Relaxed point defects in AlGeS (R-3m)

Each is one defect in a periodic cell, named by the atoms that it adds and removes. Nearby atoms may have rearranged, and its site needn't be the most stable one. Unless it was free, the lattice is the bulk crystal's, which may come from another functional.

One S vacancy (Al16Ge16S15, charge -2), loosely relaxed in r2SCAN+rVV10:
47
Lattice="1.8771 -9.7535 0 -9.3853 -3.2512 0 0 -4.3349 -10.8768" pbc="T T T"
Ge -0.084 -13.003 -10.458
Ge -5.596 -16.248 -10.389
Ge -7.523 -13.027 -10.364
Ge -3.768 -12.973 -10.419
Ge -5.668 -9.763 -10.392
Ge -1.889 -9.717 -10.36
Ge -3.743 -6.496 -10.401
Ge -0.003 -6.337 -10.291
Al -0.062 -13.299 -7.985
Al -3.82 -13.126 -7.966
Al -7.465 -13.108 -7.906
Al -5.633 -9.901 -7.925
Al -1.813 -9.762 -7.907
Al -7.478 -6.914 -7.923
Al -3.635 -6.6 -7.938
Al -0.08 -5.45 -7.938
S -5.638 -14.331 -7.091
S 0.011 -11.002 -7.104
S -3.698 -10.945 -7.067
S -1.75 -7.565 -7.079
S -7.368 -11.021 -7.019
S -5.456 -7.737 -7.042
S -3.894 -4.441 -7.035
S -7.515 -12.973 -3.878
S -3.755 -12.961 -3.863
S -1.877 -9.697 -3.902
S -7.538 -6.492 -3.865
S -3.796 -6.458 -3.895
S -1.875 -3.254 -3.859
S -5.64 -9.735 -3.845
S -0.002 -6.416 -3.775
Al -0.01 -10.815 -2.969
Al -1.912 -7.533 -2.956
Al -7.511 -10.824 -2.89
Al -3.737 -10.794 -2.925
Al -5.647 -7.567 -2.93
Al -7.512 -4.312 -2.949
Al -3.767 -4.314 -2.913
Al -0.002 -4.261 -2.794
Ge -1.892 -1.082 -0.554
Ge -7.526 -10.859 -0.457
Ge -3.736 -10.807 -0.49
Ge -5.673 -7.589 -0.493
Ge -1.92 -7.513 -0.53
Ge -7.511 -4.304 -0.529
Ge -3.783 -4.337 -0.467
Ge -0.002 -4.214 -0.324

One S vacancy (Al16Ge16S15, charge -1, atomic moments summing to 0.3 μB), relaxed in r2SCAN+rVV10:
47
Lattice="1.8771 -9.7535 0 -9.3853 -3.2512 0 0 -4.3349 -10.8768" pbc="T T T"
Ge -5.632 -16.289 -10.376
Ge -7.52 -13.014 -10.383
Ge -3.784 -12.997 -10.388
Ge -0.023 -13.014 -10.424
Ge -5.655 -9.747 -10.418
Ge -1.901 -9.724 -10.376
Ge -3.748 -6.493 -10.4
Ge 0.015 -6.419 -10.364
Al 0.03 -13.155 -7.953
Al -5.609 -9.806 -7.958
Al -7.498 -13.062 -7.935
Al -3.805 -13.097 -7.943
Al -1.831 -9.723 -7.931
Al -7.612 -6.893 -7.921
Al -3.683 -6.542 -7.947
Al 0.179 -6.038 -7.911
S -5.678 -14.278 -7.083
S -7.466 -10.872 -7.074
S -3.724 -10.888 -7.058
S 0 -10.894 -7.064
S -1.74 -7.487 -7.083
S -5.522 -7.669 -7.039
S -3.81 -4.391 -7.039
S -7.525 -12.968 -3.882
S -3.755 -12.965 -3.875
S -7.538 -6.505 -3.876
S -3.774 -6.476 -3.857
S -1.876 -3.24 -3.869
S -5.644 -9.737 -3.848
S -1.897 -9.712 -3.845
S -0.017 -6.456 -3.788
Al -7.515 -4.317 -2.981
Al -7.512 -10.822 -2.899
Al -3.769 -10.815 -2.9
Al -0.007 -10.816 -2.95
Al -5.648 -7.571 -2.925
Al -1.904 -7.554 -2.896
Al -3.762 -4.311 -2.929
Al -0.012 -4.289 -2.85
Ge -7.511 -4.322 -0.558
Ge -7.508 -10.847 -0.463
Ge -3.768 -10.832 -0.452
Ge -5.66 -7.583 -0.484
Ge -1.91 -7.558 -0.454
Ge -3.776 -4.322 -0.486
Ge -1.881 -1.086 -0.52
Ge -0.01 -4.28 -0.396

One S vacancy (Al32Ge32S31), relaxed in r2SCAN+rVV10:
95
Lattice="7.5082 -4.3349 -10.8768 0 8.6698 -10.8768 7.5082 4.3349 10.8768" pbc="T T T"
Al 7.492 2.327 -18.822
Al 5.804 5.299 -18.816
Al 9.262 5.348 -18.825
S 7.504 2.184 -14.736
S 5.637 5.418 -14.736
S 9.373 5.42 -14.734
Al 7.507 4.34 -13.782
Ge 7.509 -2.158 -11.38
Ge 5.636 1.085 -11.358
Ge 9.379 1.083 -11.357
Ge 3.758 4.336 -11.362
Ge 11.258 4.332 -11.36
Ge 1.879 7.584 -11.389
Ge 5.631 7.582 -11.364
Ge 9.384 7.581 -11.362
Ge 13.129 7.577 -11.387
Ge 7.508 4.329 -11.345
Ge 7.506 -0.002 -10.391
Ge 9.386 3.247 -10.388
Ge 5.627 3.25 -10.389
Ge 3.749 6.505 -10.403
Ge 7.505 6.501 -10.395
Ge 11.26 6.499 -10.399
Al 3.738 6.504 -7.96
Al 7.509 6.494 -7.954
Al 11.273 6.502 -7.955
Al 3.782 -0.023 -7.944
Al 7.507 -0.022 -7.949
Al 11.255 -0.016 -7.943
Al 5.629 3.243 -7.95
Al 9.39 3.24 -7.949
Al 1.877 3.265 -7.945
Al 13.147 3.26 -7.945
Al 5.622 9.738 -7.944
Al 9.409 9.732 -7.945
S 5.661 -1.145 -7.053
S 1.852 5.451 -7.052
S 11.316 8.66 -7.051
S 9.37 -1.127 -7.037
S 3.759 2.159 -7.023
S 7.511 2.154 -7.028
S 11.267 2.161 -7.012
S 5.624 5.416 -7.034
S 9.392 5.412 -7.032
S 13.159 5.447 -7.04
S 3.717 8.666 -7.048
S 7.515 8.654 -7.022
S 3.756 0.014 -3.852
S 11.249 0.016 -3.85
S 13.127 3.259 -3.85
S 5.628 9.75 -3.853
S 9.377 9.752 -3.856
S 7.502 0.011 -3.848
S 1.883 3.259 -3.848
S 5.625 3.257 -3.819
S 9.388 3.253 -3.809
S 3.751 6.506 -3.844
S 7.507 6.511 -3.815
S 11.256 6.509 -3.843
Al 5.631 -1.081 -2.927
Al 9.377 -1.079 -2.924
Al 3.747 2.167 -2.895
Al 7.505 2.167 -2.898
Al 11.272 2.168 -2.889
Al 1.872 5.426 -2.92
Al 5.623 5.427 -2.899
Al 9.391 5.426 -2.895
Al 13.138 5.427 -2.921
Al 3.749 8.673 -2.922
Al 7.506 8.686 -2.897
Al 11.261 8.677 -2.925
Ge 7.515 2.166 -0.46
Ge 5.628 5.419 -0.461
Ge 9.389 5.416 -0.456
Ge 3.755 2.165 -0.438
Ge 11.281 2.155 -0.433
Ge 7.51 8.673 -0.442
Ge 1.851 1.07 0.474
Ge 5.637 1.073 0.493
Ge 9.388 1.072 0.492
Ge 13.176 1.058 0.48
Ge 3.743 4.34 0.496
Ge 7.505 4.336 0.494
Ge 11.272 4.336 0.493
Ge 5.623 7.591 0.494
Ge 9.394 7.589 0.493
Ge 7.504 10.866 0.474
Al 7.518 4.325 2.93
S 5.633 3.24 3.847
S 9.405 3.234 3.843
S 7.514 6.499 3.848
S 7.501 4.343 7.019
Al 5.62 3.253 7.935
Al 9.385 3.254 7.934
Al 7.505 6.514 7.94

One S vacancy (Al16Ge16S15), relaxed in HSE06:
47
Lattice="1.8771 -9.7535 0 -9.3853 -3.2512 0 0 -4.3349 -10.8768" pbc="T T T"
Ge -5.652 -16.284 -10.423
Ge -7.5 -13.008 -10.391
Ge -3.764 -13.013 -10.379
Ge 0.023 -13.027 -10.418
Ge -5.628 -9.757 -10.42
Ge -1.885 -9.748 -10.379
Ge -3.744 -6.509 -10.4
Ge -0.002 -6.463 -10.427
Al 0.148 -13.125 -7.963
Al -7.513 -13.014 -7.95
Al -5.647 -9.761 -7.977
Al -7.621 -6.575 -7.975
Al -3.756 -6.525 -7.958
Al -0.021 -6.353 -7.98
Al -3.738 -13.037 -7.94
Al -1.86 -9.781 -7.941
S 0.032 -10.9 -7.057
S -7.538 -10.806 -7.076
S -5.67 -7.604 -7.066
S -1.849 -7.566 -7.057
S -5.65 -14.145 -7.047
S -3.764 -10.854 -7.041
S -3.707 -4.371 -7.05
S -7.513 -12.979 -3.859
S -1.861 -3.246 -3.857
S -3.744 -12.981 -3.843
S -5.628 -9.737 -3.841
S -1.895 -9.726 -3.825
S -7.525 -6.502 -3.844
S -3.751 -6.494 -3.821
S -0.011 -6.474 -3.8
Al -7.509 -4.32 -2.951
Al -7.504 -10.818 -2.92
Al -3.764 -10.827 -2.892
Al -0.003 -10.825 -2.948
Al -5.634 -7.578 -2.91
Al -1.878 -7.573 -2.872
Al -3.742 -4.323 -2.919
Al -0.002 -4.31 -2.868
Ge -7.508 -10.827 -0.489
Ge -5.632 -7.59 -0.471
Ge -7.499 -4.345 -0.518
Ge -3.752 -4.333 -0.478
Ge -1.891 -1.089 -0.515
Ge -3.758 -10.843 -0.437
Ge -1.882 -7.587 -0.424
Ge -0.002 -4.327 -0.42

One S vacancy (Al16Ge16S15, charge -1, atomic moments summing to 0.3 μB), loosely relaxed in HSE06:
47
Lattice="1.8771 -9.7535 0 -9.3853 -3.2512 0 0 -4.3349 -10.8768" pbc="T T T"
Ge -5.632 -16.284 -10.38
Ge -7.512 -13.014 -10.387
Ge -3.78 -12.998 -10.393
Ge -0.028 -13.009 -10.426
Ge -5.656 -9.742 -10.417
Ge -1.894 -9.725 -10.381
Ge -3.745 -6.5 -10.402
Ge 0.004 -6.432 -10.358
Al 0.031 -13.156 -7.961
Al -3.825 -13.104 -7.951
Al -5.616 -9.804 -7.963
Al -3.676 -6.517 -7.955
Al -7.506 -13.069 -7.944
Al -1.835 -9.709 -7.939
Al -7.607 -6.911 -7.936
Al 0.206 -6.034 -7.922
S -5.695 -14.297 -7.109
S -7.466 -10.883 -7.087
S -3.727 -10.89 -7.087
S -0.014 -10.9 -7.086
S -5.51 -7.66 -7.063
S -1.731 -7.47 -7.117
S -3.815 -4.364 -7.05
S -7.521 -12.976 -3.858
S -3.752 -12.973 -3.861
S -7.537 -6.501 -3.864
S -3.783 -6.472 -3.851
S -1.871 -3.235 -3.851
S -5.64 -9.738 -3.828
S -1.899 -9.71 -3.828
S -0.017 -6.461 -3.776
Al -7.51 -4.32 -2.96
Al -7.512 -10.824 -2.891
Al -3.764 -10.822 -2.891
Al -0.01 -10.813 -2.933
Al -5.65 -7.57 -2.916
Al -1.912 -7.549 -2.894
Al -3.756 -4.311 -2.92
Al -0.008 -4.293 -2.845
Ge -7.51 -10.847 -0.458
Ge -5.653 -7.577 -0.478
Ge -1.911 -7.555 -0.457
Ge -7.524 -4.326 -0.536
Ge -3.772 -4.328 -0.481
Ge -1.882 -1.085 -0.504
Ge -3.764 -10.835 -0.446
Ge -0.004 -4.285 -0.396

One S vacancy (Al16Ge16S15, charge -2), relaxed in HSE06:
47
Lattice="1.8771 -9.7535 0 -9.3853 -3.2512 0 0 -4.3349 -10.8768" pbc="T T T"
Ge -0.089 -12.999 -10.461
Ge -5.597 -16.248 -10.399
Ge -7.519 -13.027 -10.365
Ge -3.768 -12.974 -10.422
Ge -5.667 -9.758 -10.393
Ge -1.888 -9.718 -10.369
Ge -3.74 -6.489 -10.407
Ge -0.009 -6.344 -10.289
Al -0.08 -13.298 -7.999
Al -3.832 -13.13 -7.975
Al -3.63 -6.598 -7.952
Al -0.095 -5.411 -7.962
Al -7.452 -13.101 -7.913
Al -5.629 -9.912 -7.933
Al -1.807 -9.756 -7.922
Al -7.462 -6.933 -7.945
S -5.638 -14.349 -7.119
S 0.018 -10.997 -7.133
S -3.688 -10.945 -7.093
S -5.446 -7.742 -7.063
S -1.747 -7.565 -7.107
S -7.354 -11.026 -7.023
S -3.904 -4.44 -7.049
S -7.512 -12.978 -3.855
S -1.884 -9.696 -3.885
S -7.541 -6.499 -3.851
S -3.802 -6.453 -3.885
S -3.753 -12.97 -3.845
S -5.64 -9.732 -3.828
S -0.005 -6.418 -3.75
S -1.873 -3.251 -3.841
Al -0.015 -10.811 -2.957
Al -7.509 -10.826 -2.879
Al -3.741 -10.799 -2.917
Al -5.648 -7.564 -2.916
Al -1.922 -7.53 -2.947
Al -7.511 -4.321 -2.934
Al -3.763 -4.314 -2.899
Al -0.006 -4.259 -2.78
Ge -3.736 -10.806 -0.485
Ge -5.671 -7.585 -0.482
Ge -1.925 -7.514 -0.526
Ge -7.517 -4.309 -0.516
Ge -3.781 -4.332 -0.458
Ge -1.888 -1.077 -0.545
Ge -7.529 -10.859 -0.449
Ge 0.002 -4.219 -0.316
